Relaxed crystal structures

InZr3N5 (P63/mmc), relaxed in r2SCAN:
{"group": "P6_3/mmc", "cell": {"a": 3.414, "c": 22.191}, "sites": [["In", "2a", 0, 0, 0], ["Zr", "2c", "1/3", "2/3", 0.25], ["Zr", "4f", "1/3", "2/3", 0.6228], ["N", "2d", "1/3", "2/3", 0.75], ["N", "4e", 0, 0, 0.1606], ["N", "4f", "1/3", "2/3", 0.0597]]}

InZr3N5 (Cmcm), relaxed in r2SCAN:
{"group": "Cmcm", "cell": {"a": 3.16, "b": 10.545, "c": 13.389}, "sites": [["In", "4a", 0, 0, 0], ["Zr", "8f", 0, 0.2639, 0.1131], ["Zr", "4c", 0, 0.5188, 0.25], ["N", "4c", 0, 0.1612, 0.25], ["N", "8f", 0, 0.3531, 0.5528], ["N", "8f", 0, 0.0915, 0.6509]]}

InZr3N5 (Cm), relaxed in r2SCAN:
{"group": "Im", "cell": {"a": 7.473, "b": 4.138, "c": 8.158, "beta": 89.13}, "sites": [["In", "2a", 0.4, 0, 0.2], ["Zr", "2a", 0.7789, 0, 0.3502], ["Zr", "2a", 0.2048, 0, 0.5422], ["Zr", "2a", 0.5845, 0, 0.7], ["N", "2a", 0.4949, 0, 0.4607], ["N", "2a", 0.863, 0, 0.6035], ["N", "2a", 0.3175, 0, 0.7886], ["N", "2a", 0.6658, 0, 0.094], ["N", "2a", 0.1032, 0, 0.2881]]}

ScZr3N5 (Cm), relaxed in r2SCAN:
{"group": "Im", "cell": {"a": 7.408, "b": 4.281, "c": 7.579, "beta": 89.57}, "sites": [["Sc", "2a", 0.4, 0, 0.2], ["Zr", "2a", 0.7713, 0, 0.3918], ["Zr", "2a", 0.2202, 0, 0.5796], ["Zr", "2a", 0.5982, 0, 0.7659], ["N", "2a", 0.5006, 0, 0.4933], ["N", "2a", 0.869, 0, 0.654], ["N", "2a", 0.3217, 0, 0.854], ["N", "2a", 0.6712, 0, 0.1127], ["N", "2a", 0.1255, 0, 0.3154]]}

InZr3N5 (P-1), relaxed in r2SCAN:
{"group": "P-1", "cell": {"a": 6.473, "b": 9.263, "c": 8.57, "alpha": 74.06, "beta": 79.13, "gamma": 89.23}, "sites": [["In", "2i", 0.2538, 0.1289, -0.0005], ["In", "2i", 0.8994, 0.4104, 0.3865], ["Zr", "1c", 0, 0.5, 0], ["Zr", "1e", 0.5, 0.5, 0], ["Zr", "2i", 0.7061, 0.1916, 0.2004], ["Zr", "2i", 0.2004, 0.7117, 0.1876], ["Zr", "2i", 0.9021, 0.8985, 0.4034], ["Zr", "2i", 0.4043, 0.9002, 0.3859], ["Zr", "2i", 0.3961, 0.3968, 0.407], ["N", "2i", 0.9797, 0.2638, 0.0002], ["N", "2i", 0.5282, 0.2593, -0.0005], ["N", "2i", 0.1915, 0.9313, 0.2196], ["N", "2i", 0.699, 0.9585, 0.2188], ["N", "2i", 0.2095, 0.4712, 0.1908], ["N", "2i", 0.6971, 0.4366, 0.1909], ["N", "2i", 0.8759, 0.1286, 0.416], ["N", "2i", 0.4146, 0.1564, 0.4103], ["N", "2i", 0.9029, 0.6554, 0.4215], ["N", "2i", 0.3954, 0.6451, 0.4137]]}

InZr3N5 (Pbam), relaxed in r2SCAN:
{"group": "Pbam", "cell": {"a": 10.594, "b": 13.509, "c": 3.145}, "sites": [["In", "2a", 0, 0, 0], ["In", "2d", 0, 0.5, 0.5], ["Zr", "4g", -0.0134, 0.2828, 0], ["Zr", "4h", 0.2309, 0.1195, 0.5], ["Zr", "4g", 0.2626, 0.3719, 0], ["N", "4h", 0.8474, 0.0342, 0.5], ["N", "4g", 0.3678, 0.0709, 0], ["N", "4h", 0.6081, 0.1455, 0.5], ["N", "4g", 0.1008, 0.1542, 0], ["N", "4h", 0.8526, 0.2373, 0.5]]}

Zr3N4 (Pnma), relaxed in r2SCAN:
{"group": "Pnma", "cell": {"a": 10.443, "b": 3.142, "c": 10.451}, "sites": [["Zr", "4c", 0.3958, 0.25, 0.5898], ["Zr", "4c", 0.3595, 0.25, 0.2114], ["Zr", "4c", 0.1353, 0.25, 0.4209], ["N", "4c", 0.2761, 0.25, 0.7725], ["N", "4c", 0.4734, 0.25, 0.3864], ["N", "4c", 0.0216, 0.25, 0.6162], ["N", "4c", 0.2539, 0.25, 0.0306]]}

InZr3N5 (Cm), relaxed in r2SCAN:
{"group": "Cm", "cell": {"a": 10.97, "b": 3.266, "c": 8.165, "beta": 123.88}, "sites": [["In", "2a", 0.615, 0, 0.385], ["Zr", "2a", 0.2518, 0, 0.8247], ["Zr", "2a", 0.438, 0, 0.6269], ["Zr", "2a", 0.7961, 0, 0.1948], ["N", "2a", 0.6517, 0, 0.8817], ["N", "2a", 0.829, 0, 0.7012], ["N", "2a", 0.0135, 0, 0.5193], ["N", "2a", 0.2255, 0, 0.3135], ["N", "2a", 0.3943, 0, 0.1317]]}

InZr3N5 (Cmc21), relaxed in r2SCAN:
{"group": "Cmc2_1", "cell": {"a": 3.159, "b": 10.796, "c": 13.577}, "sites": [["In", "4a", 0, 0.2491, 0.277], ["Zr", "4a", 0, 0.2516, 0.0122], ["Zr", "4a", 0, 0.5153, 0.122], ["Zr", "4a", 0, 0.9988, 0.8799], ["N", "4a", 0, 0.1409, 0.1472], ["N", "4a", 0, 0.4415, 0.2727], ["N", "4a", 0, 0.3402, 0.8663], ["N", "4a", 0, 0.887, 0.0518], ["N", "4a", 0, 0.6132, 0.968]]}

InZr3N5 (P-1), relaxed in r2SCAN:
{"group": "P-1", "cell": {"a": 6.537, "b": 6.533, "c": 26.68, "alpha": 90.35, "beta": 82.96, "gamma": 120.03}, "sites": [["In", "2i", 0.6486, 0.3224, 0.0284], ["In", "2i", 0.5458, 0.5213, 0.4287], ["In", "2i", 0.2499, 0.8729, 0.376], ["In", "2i", 0.2067, 0.0984, 0.1997], ["Zr", "1a", 0, 0, 0], ["Zr", "2i", 0.1046, 0.3071, 0.0984], ["Zr", "2i", 0.5962, 0.7989, 0.0958], ["Zr", "2i", 0.1056, 0.8019, 0.0957], ["Zr", "2i", 0.1984, 0.6069, 0.2039], ["Zr", "2i", 0.6957, 0.59, 0.1966], ["Zr", "2i", 0.6878, 0.0967, 0.2005], ["Zr", "2i", 0.7955, 0.8929, 0.3033], ["Zr", "2i", 0.7921, 0.395, 0.3057], ["Zr", "2i", 0.2936, 0.393, 0.3055], ["Zr", "2i", 0.8946, 0.1937, 0.4037], ["Zr", "1g", 0, 0.5, 0.5], ["Zr", "1f", 0.5, 0, 0.5], ["Zr", "1b", 0, 0, 0.5], ["N", "2i", 0.2923, 0.6455, 0.0566], ["N", "2i", 0.8162, 0.6814, 0.0531], ["N", "2i", 0.2656, 0.1303, 0.0537], ["N", "2i", 0.8133, 0.1311, 0.053], ["N", "2i", 0.8947, 0.9484, 0.1477], ["N", "2i", 0.3962, 0.925, 0.153], ["N", "2i", 0.9176, 0.4531, 0.1527], ["N", "2i", 0.3858, 0.4655, 0.1509], ["N", "2i", 0.525, 0.2707, 0.243], ["N", "2i", -0.0057, 0.25, 0.2491], ["N", "2i", 0.5188, 0.7497, 0.2429], ["N", "2i", -0.0258, 0.7329, 0.2446], ["N", "2i", 0.6035, 0.5518, 0.3411], ["N", "2i", 0.0906, 0.5217, 0.3435], ["N", "2i", 0.6311, 0.0627, 0.3435], ["N", "2i", 0.0907, 0.0636, 0.3429], ["N", "2i", 0.195, 0.8466, 0.4566], ["N", "2i", 0.7148, 0.8803, 0.4508], ["N", "2i", 0.1659, 0.3316, 0.4506], ["N", "2i", 0.715, 0.3318, 0.4506]]}

InZr3N5 (Pmma), relaxed in r2SCAN:
{"group": "Pmma", "cell": {"a": 6.577, "b": 16.433, "c": 9.043}, "sites": [["In", "2e", 0.25, 0, 0.1313], ["In", "4k", 0.25, 0.1972, 0.3698], ["In", "2f", 0.25, 0.5, 0.2505], ["Zr", "2c", 0, 0, 0.5], ["Zr", "4k", 0.25, 0.0968, 0.7438], ["Zr", "4g", 0, 0.1899, 0], ["Zr", "4k", 0.25, 0.2906, 0.741], ["Zr", "4g", 0, 0.3914, 0], ["Zr", "4h", 0, 0.3933, 0.5], ["Zr", "2f", 0.25, 0.5, 0.7507], ["N", "4i", 0.972, 0, 0.2568], ["N", "4k", 0.25, 0.1124, 0.9962], ["N", "4k", 0.25, 0.0908, 0.5093], ["N", "8l", 0.9743, 0.2023, 0.239], ["N", "4k", 0.25, 0.3135, 0.5057], ["N", "4k", 0.25, 0.3078, 0.9851], ["N", "8l", 0.9831, 0.4054, 0.2496], ["N", "2f", 0.25, 0.5, 0.9972], ["N", "2f", 0.25, 0.5, 0.5045]]}

InZr3N5 (C2/m), relaxed in r2SCAN:
{"group": "C2/m", "cell": {"a": 11.293, "b": 6.524, "c": 26.664, "beta": 98.92}, "sites": [["In", "4i", 0.1214, 0, 0.8742], ["In", "4i", 0.1759, 0, 0.5284], ["In", "8j", 0.1482, 0.245, 0.7], ["Zr", "2a", 0, 0, 0], ["Zr", "2d", 0, 0.5, 0.5], ["Zr", "4e", 0.25, 0.25, 0], ["Zr", "4i", 0.09, 0, 0.2962], ["Zr", "4i", 0.2043, 0, 0.0994], ["Zr", "4i", 0.2956, 0, 0.4014], ["Zr", "4i", 0.3868, 0, 0.6966], ["Zr", "4i", 0.4065, 0, 0.1985], ["Zr", "4i", 0.4729, 0, 0.9262], ["Zr", "8j", 0.0504, 0.2464, 0.4037], ["Zr", "8j", 0.1537, 0.252, 0.1961], ["N", "4i", 0.0382, 0, 0.6531], ["N", "4i", 0.0713, 0, 0.1537], ["N", "4i", 0.1486, 0, 0.4432], ["N", "4i", 0.151, 0, 0.9569], ["N", "4i", 0.251, 0, 0.2481], ["N", "4i", 0.258, 0, 0.747], ["N", "4i", 0.3409, 0, 0.0491], ["N", "4i", 0.368, 0, 0.5531], ["N", "4i", 0.4453, 0, 0.8448], ["N", "4i", 0.4528, 0, 0.3513], ["N", "8j", 0.0147, 0.2699, 0.2518], ["N", "8j", 0.0934, 0.2737, 0.5538], ["N", "8j", 0.1067, 0.2342, 0.0492], ["N", "8j", 0.1895, 0.23, 0.3481], ["N", "8j", 0.2021, 0.2733, 0.8457]]}

InZr3N5 (P63mc), relaxed in r2SCAN:
{"group": "P6_3mc", "cell": {"a": 6.516, "c": 26.923}, "sites": [["In", "2a", 0, 0, 0.98], ["In", "2b", "1/3", "2/3", 0.0175], ["In", "2b", "1/3", "2/3", 0.165], ["In", "2b", "2/3", "1/3", 0.2167], ["Zr", "2b", "2/3", "1/3", -0.0017], ["Zr", "6c", 0.8329, 0.1671, 0.0947], ["Zr", "2a", 0, 0, 0.1895], ["Zr", "6c", 0.1671, 0.8329, 0.2861], ["Zr", "2b", "1/3", "2/3", 0.3876], ["Zr", "6c", 0.8287, 0.1713, 0.3901], ["N", "2b", "1/3", "2/3", 0.9301], ["N", "6c", 0.8351, 0.1649, 0.9329], ["N", "2a", 0, 0, 0.0546], ["N", "6c", 0.5168, 0.4832, 0.0424], ["N", "2b", "2/3", "1/3", 0.1362], ["N", "6c", 0.151, 0.849, 0.1412], ["N", "2b", "1/3", "2/3", 0.2494], ["N", "6c", 0.8482, 0.1518, 0.2461], ["N", "2a", 0, 0, 0.3397], ["N", "6c", 0.4922, 0.5078, 0.344]]}

InZr3N5 (Cm), relaxed in r2SCAN:
{"group": "Cm", "cell": {"a": 11.281, "b": 6.551, "c": 13.651, "beta": 105.93}, "sites": [["In", "2a", 0, 0, 0], ["In", "2a", 0.2897, 0, 0.8869], ["In", "4b", 0.0901, 0.2426, 0.5448], ["Zr", "2a", 0.3308, 0, 0.549], ["Zr", "2a", 0.4333, 0, 0.3475], ["Zr", "2a", 0.5333, 0, 0.1308], ["Zr", "2a", 0.6472, 0, 0.9434], ["Zr", "2a", 0.747, 0, 0.7443], ["Zr", "2a", 0.8461, 0, 0.5308], ["Zr", "4b", 0.1695, 0.2451, 0.3298], ["Zr", "4b", 0.2962, 0.2537, 0.1412], ["Zr", "4b", 0.4951, 0.2534, 0.7506], ["N", "2a", 0.0261, 0, 0.6366], ["N", "2a", 0.1497, 0, 0.4433], ["N", "2a", 0.2465, 0, 0.2516], ["N", "2a", 0.3395, 0, 0.0572], ["N", "2a", 0.4572, 0, 0.8362], ["N", "2a", 0.5391, 0, 0.6449], ["N", "2a", 0.6401, 0, 0.4345], ["N", "2a", 0.7235, 0, 0.2403], ["N", "2a", 0.8324, 0, 0.0533], ["N", "2a", 0.9372, 0, 0.8286], ["N", "4b", 0.1053, 0.2741, 0.0471], ["N", "4b", 0.1829, 0.2744, 0.8339], ["N", "4b", 0.2977, 0.2698, 0.6364], ["N", "4b", 0.3803, 0.2291, 0.4481], ["N", "4b", 0.4883, 0.2175, 0.2453]]}

InZr3N5 (Pm), relaxed in r2SCAN:
{"group": "Pm", "cell": {"a": 6.501, "b": 6.565, "c": 9.214, "beta": 89.9}, "sites": [["In", "1a", 0.18, 0, 0.09], ["In", "1a", 0.7585, 0, 0.888], ["In", "1b", 0.2783, 0.5, 0.3908], ["Zr", "1b", 0.7531, 0.5, 0.6301], ["Zr", "1a", 0.0273, 0, 0.5093], ["Zr", "1a", 0.525, 0, 0.5383], ["Zr", "1b", -0.0024, 0.5, -0.0066], ["Zr", "1b", 0.5047, 0.5, 0.0188], ["Zr", "2c", 0.2576, 0.2535, 0.7567], ["Zr", "2c", 0.7889, 0.2697, 0.2635], ["N", "1a", 0.9764, 0, 0.2696], ["N", "2c", 0.2518, 0.2786, 0.9935], ["N", "1a", 0.0331, 0, 0.7465], ["N", "1a", 0.4873, 0, 0.7538], ["N", "2c", 0.7559, 0.2685, 0.0286], ["N", "1b", 0.9986, 0.5, 0.2504], ["N", "1b", 0.5448, 0.5, 0.2521], ["N", "2c", 0.272, 0.2205, 0.5164], ["N", "1b", 0.0216, 0.5, 0.7608], ["N", "1b", 0.493, 0.5, 0.7648], ["N", "2c", 0.7585, 0.2328, 0.4984]]}

InZr3N5 (C2/m), relaxed in r2SCAN:
{"group": "C2/m", "cell": {"a": 10.725, "b": 3.251, "c": 16.435, "beta": 122.26}, "sites": [["Zr", "2a", 0, 0, 0], ["In", "4i", 0.8222, 0, 0.1104], ["Zr", "4i", 0.6457, 0, 0.215], ["Zr", "4i", 0.1772, 0, 0.3918], ["Zr", "2c", 0, 0, 0.5], ["N", "4i", 0.4139, 0, 0.0504], ["N", "4i", 0.2067, 0, 0.145], ["N", "4i", 0.0408, 0, 0.2411], ["N", "4i", 0.7833, 0, 0.3656], ["N", "4i", 0.6004, 0, 0.4574]]}

ScZr3N5 (P-1), relaxed in r2SCAN:
{"group": "P-1", "cell": {"a": 6.494, "b": 6.493, "c": 26.513, "alpha": 90.38, "beta": 82.94, "gamma": 120.01}, "sites": [["Sc", "2i", 0.6488, 0.3228, 0.028], ["Sc", "2i", 0.5467, 0.5214, 0.4277], ["Sc", "2i", 0.2493, 0.8719, 0.3758], ["Sc", "2i", 0.2007, 0.0959, 0.2004], ["Zr", "1a", 0, 0, 0], ["Zr", "2i", 0.1061, 0.3081, 0.0983], ["Zr", "2i", 0.5978, 0.7999, 0.0956], ["Zr", "2i", 0.108, 0.8037, 0.0956], ["Zr", "2i", 0.1977, 0.6051, 0.2041], ["Zr", "2i", 0.6954, 0.5907, 0.1966], ["Zr", "2i", 0.6855, 0.0964, 0.2007], ["Zr", "2i", 0.7949, 0.8912, 0.3039], ["Zr", "2i", 0.7926, 0.3932, 0.3062], ["Zr", "2i", 0.2937, 0.3905, 0.3059], ["Zr", "2i", 0.8945, 0.1932, 0.4042], ["Zr", "1g", 0, 0.5, 0.5], ["Zr", "1f", 0.5, 0, 0.5], ["Zr", "1b", 0, 0, 0.5], ["N", "2i", 0.295, 0.6473, 0.0556], ["N", "2i", 0.813, 0.6769, 0.0532], ["N", "2i", 0.2718, 0.1335, 0.0531], ["N", "2i", 0.8095, 0.1336, 0.0529], ["N", "2i", 0.9004, 0.9514, 0.1485], ["N", "2i", 0.3898, 0.9302, 0.1546], ["N", "2i", 0.9166, 0.452, 0.1525], ["N", "2i", 0.3826, 0.4588, 0.1517], ["N", "2i", 0.5122, 0.2644, 0.2419], ["N", "2i", -0.0032, 0.2464, 0.2489], ["N", "2i", 0.5175, 0.7485, 0.2437], ["N", "2i", -0.0204, 0.7422, 0.2439], ["N", "2i", 0.6028, 0.5495, 0.3425], ["N", "2i", 0.0913, 0.5245, 0.3439], ["N", "2i", 0.6257, 0.0602, 0.344], ["N", "2i", 0.0917, 0.0599, 0.3439], ["N", "2i", 0.1961, 0.8469, 0.4549], ["N", "2i", 0.7119, 0.8742, 0.4505], ["N", "2i", 0.1722, 0.3347, 0.4504], ["N", "2i", 0.7122, 0.3348, 0.4503]]}

InZr3N5 (P-1), relaxed in r2SCAN+rVV10:
{"group": "P-1", "cell": {"a": 6.524, "b": 6.519, "c": 26.608, "alpha": 90.34, "beta": 82.95, "gamma": 120.04}, "sites": [["In", "2i", 0.6485, 0.3225, 0.0285], ["In", "2i", 0.5459, 0.5214, 0.4287], ["In", "2i", 0.2497, 0.8729, 0.3759], ["In", "2i", 0.2066, 0.0984, 0.1997], ["Zr", "1a", 0, 0, 0], ["Zr", "2i", 0.1042, 0.3067, 0.0983], ["Zr", "2i", 0.5958, 0.7986, 0.0958], ["Zr", "2i", 0.1056, 0.8016, 0.0958], ["Zr", "2i", 0.1978, 0.607, 0.2041], ["Zr", "2i", 0.6951, 0.5898, 0.1965], ["Zr", "2i", 0.6878, 0.0969, 0.2006], ["Zr", "2i", 0.7955, 0.893, 0.3033], ["Zr", "2i", 0.7918, 0.3953, 0.3057], ["Zr", "2i", 0.2941, 0.3934, 0.3054], ["Zr", "2i", 0.8949, 0.1939, 0.4036], ["Zr", "1g", 0, 0.5, 0.5], ["Zr", "1f", 0.5, 0, 0.5], ["Zr", "1b", 0, 0, 0.5], ["N", "2i", 0.2922, 0.6455, 0.0565], ["N", "2i", 0.816, 0.6812, 0.0531], ["N", "2i", 0.2658, 0.1307, 0.0537], ["N", "2i", 0.8132, 0.1314, 0.053], ["N", "2i", 0.8943, 0.9486, 0.1478], ["N", "2i", 0.3959, 0.9254, 0.1528], ["N", "2i", 0.9169, 0.4533, 0.1526], ["N", "2i", 0.3861, 0.4654, 0.1508], ["N", "2i", 0.5242, 0.2705, 0.2433], ["N", "2i", -0.0061, 0.2499, 0.249], ["N", "2i", 0.5179, 0.7494, 0.2431], ["N", "2i", -0.0258, 0.7332, 0.2447], ["N", "2i", 0.6032, 0.5519, 0.3413], ["N", "2i", 0.0907, 0.5222, 0.3435], ["N", "2i", 0.6307, 0.0625, 0.3436], ["N", "2i", 0.0908, 0.0635, 0.3429], ["N", "2i", 0.1951, 0.8466, 0.4565], ["N", "2i", 0.7147, 0.88, 0.4507], ["N", "2i", 0.1663, 0.3319, 0.4506], ["N", "2i", 0.715, 0.3321, 0.4505]]}

InZr3N5 (Cmcm), relaxed in r2SCAN+rVV10:
{"group": "Cmcm", "cell": {"a": 3.157, "b": 10.52, "c": 13.346}, "sites": [["In", "4a", 0, 0, 0], ["Zr", "8f", 0, 0.2646, 0.113], ["Zr", "4c", 0, 0.5196, 0.25], ["N", "4c", 0, 0.162, 0.25], ["N", "8f", 0, 0.3533, 0.5531], ["N", "8f", 0, 0.0911, 0.651]]}

InZr3N5 (P-1), relaxed in r2SCAN:
{"group": "P-1", "cell": {"a": 5.615, "b": 8.652, "c": 11.319, "alpha": 106.65, "beta": 99.78, "gamma": 104.76}, "sites": [["In", "2i", 0.0867, 0.4031, 0.3914], ["In", "2i", 0.3667, 0.506, 0.7252], ["Zr", "2i", 0.0606, 0.3652, 0.0588], ["Zr", "2i", 0.1574, 0.0472, 0.6456], ["Zr", "2i", 0.1597, 0.058, 0.1524], ["Zr", "2i", 0.2181, 0.7463, 0.2575], ["Zr", "2i", 0.4594, 0.1562, 0.9443], ["Zr", "2i", 0.4856, 0.1759, 0.4496], ["N", "2i", 0.0001, 0.5087, 0.7657], ["N", "2i", 0.1042, 0.1757, 0.8361], ["N", "2i", 0.1332, 0.1667, 0.3405], ["N", "2i", 0.1977, 0.9093, 0.4545], ["N", "2i", 0.2028, 0.9114, 0.9669], ["N", "2i", 0.2582, 0.6255, 0.0683], ["N", "2i", 0.2887, 0.6023, 0.5695], ["N", "2i", 0.3688, 0.2817, 0.1185], ["N", "2i", 0.4356, 0.2721, 0.6369], ["N", "2i", 0.4898, 0.9866, 0.251]]}
